Relaxed structures from a DFT study of PH2 adsorbed on Ni/Si-terminated NiSi(111)

They can include metastable forms and reference structures, such as a clean host or a free molecule. Learned potentials proposed many of the starting structures, and made any amorphous part.

A slab (H2Ni42PSi48), relaxed in rev-vdW-DF2 with the first 51 atoms held:
93
Lattice="12.2077 0 0 -3.6401 9.4845 0 0 0 25" pbc="T T F"
Si 10.925 0.632 6
Si 5.643 3.794 6
Si 0.36 6.955 6
Ni 10.224 2.833 6.214
Ni 4.942 5.995 6.214
Ni -0.341 9.156 6.214
Si 5.426 0.475 6.349
Si 0.144 3.637 6.349
Si 7.069 6.798 6.349
Si 1.746 1.488 6.425
Si 8.671 4.65 6.425
Si 3.389 7.811 6.425
Ni 3.874 2.291 6.56
Ni -1.409 5.453 6.56
Ni 5.516 8.614 6.56
Si 8.455 1.331 6.774
Si 3.172 4.492 6.774
Si -2.11 7.654 6.774
Ni 6.365 2.25 7.511
Ni 1.083 5.412 7.511
Ni 8.008 8.573 7.511
Ni -0.119 1.743 7.78
Ni 6.806 4.905 7.78
Ni 1.523 8.066 7.78
Si 9.998 2.662 8.517
Si 4.716 5.824 8.517
Si -0.567 8.985 8.517
Ni 2.372 1.702 8.731
Ni 9.297 4.863 8.731
Ni 4.015 8.025 8.731
Si 6.102 0.357 8.942
Si 4.499 2.505 8.866
Si 0.82 3.518 8.942
Si -0.783 5.667 8.866
Si 7.745 6.68 8.942
Si 6.142 8.828 8.866
Ni 8.229 1.16 9.077
Ni 2.947 4.321 9.077
Ni -2.336 7.483 9.077
Si 0.603 0.2 9.291
Si 7.528 3.361 9.291
Si 2.246 6.522 9.291
Ni 10.721 1.119 10.028
Ni 5.438 4.28 10.028
Ni 0.156 7.441 10.028
Ni 4.236 0.612 10.296
Ni -1.046 3.773 10.296
Ni 5.879 6.934 10.296
Si 2.147 1.531 11.033
Si 9.072 4.692 11.033
Si 3.789 7.854 11.033
Ni 6.706 0.556 11.246
Ni 1.444 3.715 11.227
Ni 8.366 6.883 11.225
Si 8.853 1.343 11.414
Si 3.585 4.522 11.407
Si -1.707 7.684 11.4
Si 5.163 2.385 11.457
Si -0.117 5.527 11.468
Si 6.808 8.693 11.495
Ni 0.385 0.01 11.585
Ni 7.301 3.17 11.582
Ni 2.026 6.309 11.55
Si -0.323 2.225 11.798
Si 6.606 5.393 11.794
Si 1.311 8.532 11.843
Ni 9.768 3.139 12.537
Ni 4.483 6.314 12.542
Ni -0.808 9.47 12.595
Ni 3.264 2.672 12.832
Ni -2.005 5.765 12.842
Ni 4.915 8.949 12.865
Si 6.522 0.317 13.615
Si 1.252 3.455 13.63
Si 8.192 6.626 13.625
Ni 5.728 2.555 13.687
Ni 0.437 5.676 13.687
Ni 7.36 8.857 13.722
Si 7.868 3.226 13.939
Si 2.566 6.375 13.92
Si 0.921 0.077 13.963
Si 9.487 1.253 14.034
Ni -0.516 1.879 13.992
Si 4.219 4.435 14.034
Ni 6.429 5.04 13.987
Si -1.089 7.535 13.956
Ni 1.124 8.207 14.114
Si 4.125 1.068 14.201
Si -1.103 4.079 14.246
Si 5.833 7.243 14.243
P 0.597 9.289 16.044
H -0.63 9.294 16.762
H 5.121 0.435 16.962

A slab (H2Ni42PSi48), relaxed in rev-vdW-DF2 with the first 51 atoms held:
93
Lattice="12.2077 0 0 -3.6401 9.4845 0 0 0 25" pbc="T T F"
Si 10.925 0.632 6
Si 5.643 3.794 6
Si 0.36 6.955 6
Ni 10.224 2.833 6.214
Ni 4.942 5.995 6.214
Ni -0.341 9.156 6.214
Si 5.426 0.475 6.349
Si 0.144 3.637 6.349
Si 7.069 6.798 6.349
Si 1.746 1.488 6.425
Si 8.671 4.65 6.425
Si 3.389 7.811 6.425
Ni 3.874 2.291 6.56
Ni -1.409 5.453 6.56
Ni 5.516 8.614 6.56
Si 8.455 1.331 6.774
Si 3.172 4.492 6.774
Si -2.11 7.654 6.774
Ni 6.365 2.25 7.511
Ni 1.083 5.412 7.511
Ni 8.008 8.573 7.511
Ni -0.119 1.743 7.78
Ni 6.806 4.905 7.78
Ni 1.523 8.066 7.78
Si 9.998 2.662 8.517
Si 4.716 5.824 8.517
Si -0.567 8.985 8.517
Ni 2.372 1.702 8.731
Ni 9.297 4.863 8.731
Ni 4.015 8.025 8.731
Si 6.102 0.357 8.942
Si 4.499 2.505 8.866
Si 0.82 3.518 8.942
Si -0.783 5.667 8.866
Si 7.745 6.68 8.942
Si 6.142 8.828 8.866
Ni 8.229 1.16 9.077
Ni 2.947 4.321 9.077
Ni -2.336 7.483 9.077
Si 0.603 0.2 9.291
Si 7.528 3.361 9.291
Si 2.246 6.522 9.291
Ni 10.721 1.119 10.028
Ni 5.438 4.28 10.028
Ni 0.156 7.441 10.028
Ni 4.236 0.612 10.296
Ni -1.046 3.773 10.296
Ni 5.879 6.934 10.296
Si 2.147 1.531 11.033
Si 9.072 4.692 11.033
Si 3.789 7.854 11.033
Ni 6.719 0.564 11.238
Ni 8.38 6.882 11.209
Ni 1.424 3.728 11.274
Si 8.852 1.331 11.403
Si 3.574 4.488 11.418
Si -1.697 7.682 11.412
Si 5.189 2.366 11.517
Si -0.113 5.546 11.464
Si 6.818 8.682 11.478
Ni 0.381 0.003 11.57
Ni 7.321 3.188 11.597
Ni 2.021 6.326 11.587
Si -0.307 2.216 11.775
Si 6.609 5.396 11.779
Si 1.324 8.549 11.792
Ni 9.762 3.113 12.524
Ni 4.478 6.284 12.534
Ni -0.791 9.468 12.556
Ni -2 5.78 12.818
Ni 4.933 8.908 12.84
Ni 3.306 2.603 12.881
Si 6.567 0.259 13.631
Si 8.199 6.623 13.59
Si 1.257 3.407 13.68
Ni 0.429 5.644 13.714
Ni 7.367 8.836 13.709
Ni 5.77 2.515 13.773
Si 0.933 0.032 13.929
Si 2.571 6.335 13.937
Si 9.484 1.206 13.979
Ni -0.516 1.848 13.957
Si 4.23 4.394 14.041
Ni 6.431 5.012 13.951
Si -1.058 7.545 14.011
Ni 1.151 8.165 13.982
Si 7.927 3.183 14.101
Si 4.227 0.898 14.249
Si -1.156 4.079 14.202
Si 5.843 7.208 14.234
P 9.386 4.006 15.809
H 9.093 5.254 16.432
H 9.599 3.18 16.952

A slab (H2Ni42PSi48), relaxed in rev-vdW-DF2 with the first 51 atoms held:
93
Lattice="12.2077 0 0 -3.6401 9.4845 0 0 0 25" pbc="T T F"
Si 10.925 0.632 6
Si 5.643 3.794 6
Si 0.36 6.955 6
Ni 10.224 2.833 6.214
Ni 4.942 5.995 6.214
Ni -0.341 9.156 6.214
Si 5.426 0.475 6.349
Si 0.144 3.637 6.349
Si 7.069 6.798 6.349
Si 1.746 1.488 6.425
Si 8.671 4.65 6.425
Si 3.389 7.811 6.425
Ni 3.874 2.291 6.56
Ni -1.409 5.453 6.56
Ni 5.516 8.614 6.56
Si 8.455 1.331 6.774
Si 3.172 4.492 6.774
Si -2.11 7.654 6.774
Ni 6.365 2.25 7.511
Ni 1.083 5.412 7.511
Ni 8.008 8.573 7.511
Ni -0.119 1.743 7.78
Ni 6.806 4.905 7.78
Ni 1.523 8.066 7.78
Si 9.998 2.662 8.517
Si 4.716 5.824 8.517
Si -0.567 8.985 8.517
Ni 2.372 1.702 8.731
Ni 9.297 4.863 8.731
Ni 4.015 8.025 8.731
Si 6.102 0.357 8.942
Si 4.499 2.505 8.866
Si 0.82 3.518 8.942
Si -0.783 5.667 8.866
Si 7.745 6.68 8.942
Si 6.142 8.828 8.866
Ni 8.229 1.16 9.077
Ni 2.947 4.321 9.077
Ni -2.336 7.483 9.077
Si 0.603 0.2 9.291
Si 7.528 3.361 9.291
Si 2.246 6.522 9.291
Ni 10.721 1.119 10.028
Ni 5.438 4.28 10.028
Ni 0.156 7.441 10.028
Ni 4.236 0.612 10.296
Ni -1.046 3.773 10.296
Ni 5.879 6.934 10.296
Si 2.147 1.531 11.033
Si 9.072 4.692 11.033
Si 3.789 7.854 11.033
Ni 6.723 0.555 11.227
Ni 1.441 3.72 11.226
Ni 8.351 6.885 11.256
Si 8.859 1.354 11.408
Si 3.58 4.513 11.423
Si -1.71 7.663 11.416
Si 5.17 2.367 11.484
Si -0.114 5.529 11.498
Si 6.81 8.703 11.459
Ni 0.379 0.007 11.577
Ni 7.305 3.168 11.572
Ni 2.028 6.33 11.579
Si -0.316 2.228 11.793
Si 6.602 5.38 11.774
Si 1.322 8.547 11.799
Ni 9.768 3.141 12.546
Ni -0.801 9.459 12.543
Ni 4.476 6.303 12.601
Ni 4.927 8.95 12.819
Ni 3.283 2.605 12.851
Ni -2.01 5.78 12.865
Si 6.559 0.273 13.633
Si 1.275 3.46 13.632
Ni 5.731 2.513 13.709
Ni 0.437 5.693 13.724
Si 8.158 6.616 13.652
Ni 7.362 8.851 13.678
Si 0.927 0.039 13.934
Si 7.864 3.194 13.934
Ni 6.426 5.012 13.949
Si 2.567 6.4 13.948
Si 9.505 1.226 14.02
Ni -0.495 1.867 13.984
Si 4.211 4.378 14.006
Si -1.078 7.565 14.033
Ni 1.125 8.197 13.993
Si 4.2 0.913 14.233
Si -1.084 4.072 14.239
Si 5.786 7.289 14.269
P 5.258 7.449 16.488
H 4.707 6.131 16.617
H 6.556 7.041 16.934

A slab (H2Ni42PSi48), relaxed in rev-vdW-DF2 with the first 51 atoms held:
93
Lattice="12.2077 0 0 -3.6401 9.4845 0 0 0 25" pbc="T T F"
Si 10.925 0.632 6
Si 5.643 3.794 6
Si 0.36 6.955 6
Ni 10.224 2.833 6.214
Ni 4.942 5.995 6.214
Ni -0.341 9.156 6.214
Si 5.426 0.475 6.349
Si 0.144 3.637 6.349
Si 7.069 6.798 6.349
Si 1.746 1.488 6.425
Si 8.671 4.65 6.425
Si 3.389 7.811 6.425
Ni 3.874 2.291 6.56
Ni -1.409 5.453 6.56
Ni 5.516 8.614 6.56
Si 8.455 1.331 6.774
Si 3.172 4.492 6.774
Si -2.11 7.654 6.774
Ni 6.365 2.25 7.511
Ni 1.083 5.412 7.511
Ni 8.008 8.573 7.511
Ni -0.119 1.743 7.78
Ni 6.806 4.905 7.78
Ni 1.523 8.066 7.78
Si 9.998 2.662 8.517
Si 4.716 5.824 8.517
Si -0.567 8.985 8.517
Ni 2.372 1.702 8.731
Ni 9.297 4.863 8.731
Ni 4.015 8.025 8.731
Si 6.102 0.357 8.942
Si 4.499 2.505 8.866
Si 0.82 3.518 8.942
Si -0.783 5.667 8.866
Si 7.745 6.68 8.942
Si 6.142 8.828 8.866
Ni 8.229 1.16 9.077
Ni 2.947 4.321 9.077
Ni -2.336 7.483 9.077
Si 0.603 0.2 9.291
Si 7.528 3.361 9.291
Si 2.246 6.522 9.291
Ni 10.721 1.119 10.028
Ni 5.438 4.28 10.028
Ni 0.156 7.441 10.028
Ni 4.236 0.612 10.296
Ni -1.046 3.773 10.296
Ni 5.879 6.934 10.296
Si 2.147 1.531 11.033
Si 9.072 4.692 11.033
Si 3.789 7.854 11.033
Ni 6.733 0.557 11.185
Ni 1.44 3.733 11.232
Ni 8.371 6.882 11.224
Si 8.861 1.348 11.414
Si 3.579 4.515 11.392
Si -1.705 7.683 11.403
Si 5.177 2.366 11.473
Si -0.105 5.542 11.456
Si 6.804 8.69 11.495
Ni 0.377 0.008 11.577
Ni 7.307 3.17 11.583
Ni 2.037 6.362 11.627
Si -0.322 2.226 11.79
Si 6.609 5.391 11.793
Si 1.313 8.557 11.828
Ni 9.774 3.147 12.537
Ni 4.486 6.298 12.544
Ni -0.808 9.473 12.575
Ni 3.279 2.622 12.807
Ni -1.988 5.783 12.846
Ni 4.9 8.951 12.855
Si 6.542 0.4 13.541
Si 1.255 3.423 13.62
Si 8.191 6.638 13.623
Ni 5.731 2.569 13.717
Ni 0.43 5.681 13.676
Ni 7.336 8.865 13.725
Si 0.899 0.068 13.941
Si 7.88 3.235 13.948
Si 9.477 1.266 14.035
Ni -0.522 1.88 13.986
Si 4.275 4.347 14.029
Ni 6.449 5.052 13.988
Si 2.618 6.046 14.012
Si -1.119 7.574 14.011
Ni 1.034 8.34 14.082
Si -1.102 4.083 14.245
Si 5.807 7.253 14.226
Si 4.139 1.046 14.26
P 2.367 7.598 15.641
H 3.533 8.242 16.151
H 1.878 6.939 16.802

A slab (H2Ni42PSi48), relaxed in rev-vdW-DF2 with the first 51 atoms held:
93
Lattice="12.2077 0 0 -3.6401 9.4845 0 0 0 25" pbc="T T F"
Si 10.925 0.632 6
Si 5.643 3.794 6
Si 0.36 6.955 6
Ni 10.224 2.833 6.214
Ni 4.942 5.995 6.214
Ni -0.341 9.156 6.214
Si 5.426 0.475 6.349
Si 0.144 3.637 6.349
Si 7.069 6.798 6.349
Si 1.746 1.488 6.425
Si 8.671 4.65 6.425
Si 3.389 7.811 6.425
Ni 3.874 2.291 6.56
Ni -1.409 5.453 6.56
Ni 5.516 8.614 6.56
Si 8.455 1.331 6.774
Si 3.172 4.492 6.774
Si -2.11 7.654 6.774
Ni 6.365 2.25 7.511
Ni 1.083 5.412 7.511
Ni 8.008 8.573 7.511
Ni -0.119 1.743 7.78
Ni 6.806 4.905 7.78
Ni 1.523 8.066 7.78
Si 9.998 2.662 8.517
Si 4.716 5.824 8.517
Si -0.567 8.985 8.517
Ni 2.372 1.702 8.731
Ni 9.297 4.863 8.731
Ni 4.015 8.025 8.731
Si 6.102 0.357 8.942
Si 4.499 2.505 8.866
Si 0.82 3.518 8.942
Si -0.783 5.667 8.866
Si 7.745 6.68 8.942
Si 6.142 8.828 8.866
Ni 8.229 1.16 9.077
Ni 2.947 4.321 9.077
Ni -2.336 7.483 9.077
Si 0.603 0.2 9.291
Si 7.528 3.361 9.291
Si 2.246 6.522 9.291
Ni 10.721 1.119 10.028
Ni 5.438 4.28 10.028
Ni 0.156 7.441 10.028
Ni 4.236 0.612 10.296
Ni -1.046 3.773 10.296
Ni 5.879 6.934 10.296
Si 2.147 1.531 11.033
Si 9.072 4.692 11.033
Si 3.789 7.854 11.033
Ni 6.723 0.559 11.226
Ni 8.365 6.878 11.228
Ni 1.426 3.724 11.255
Si 8.862 1.352 11.423
Si 3.573 4.502 11.416
Si -1.706 7.677 11.408
Si 5.169 2.368 11.498
Si -0.115 5.541 11.459
Si 6.813 8.691 11.484
Ni 0.38 0.007 11.572
Ni 7.311 3.169 11.579
Ni 2.022 6.33 11.577
Si -0.323 2.218 11.774
Si 6.604 5.386 11.799
Si 1.327 8.552 11.793
Ni 4.481 6.298 12.543
Ni -0.797 9.464 12.546
Ni 9.759 3.142 12.601
Ni -1.998 5.789 12.818
Ni 3.272 2.619 12.865
Ni 4.925 8.928 12.851
Si 6.558 0.298 13.632
Si 8.203 6.596 13.635
Ni 5.72 2.531 13.724
Si 1.232 3.454 13.65
Ni 0.436 5.69 13.679
Ni 7.374 8.836 13.709
Si 0.939 0.034 13.934
Ni -0.5 1.851 13.949
Si 7.849 3.238 13.948
Si 2.569 6.362 13.934
Si 9.494 1.215 14.006
Si 4.205 4.404 14.033
Ni 6.408 5.035 13.993
Si -1.061 7.549 14.021
Ni 1.146 8.19 13.983
Si 4.199 0.911 14.239
Si 5.843 7.236 14.232
Si -1.139 4.128 14.271
P 10.533 4.296 16.487
H 9.995 2.973 16.625
H -0.375 3.904 16.942
